Relaxed crystal structures

Ag2ZnSiS4 (I-4), relaxed in HSE06+D3:
{"group": "I-4", "cell": {"a": 5.651, "c": 10.095}, "sites": [["Ag", "2a", 0, 0, 0], ["Ag", "2c", 0, 0.5, 0.25], ["Zn", "2b", 0, 0, 0.5], ["Si", "2d", 0, 0.5, 0.75], ["S", "8g", 0.2037, 0.2675, 0.6313]]}
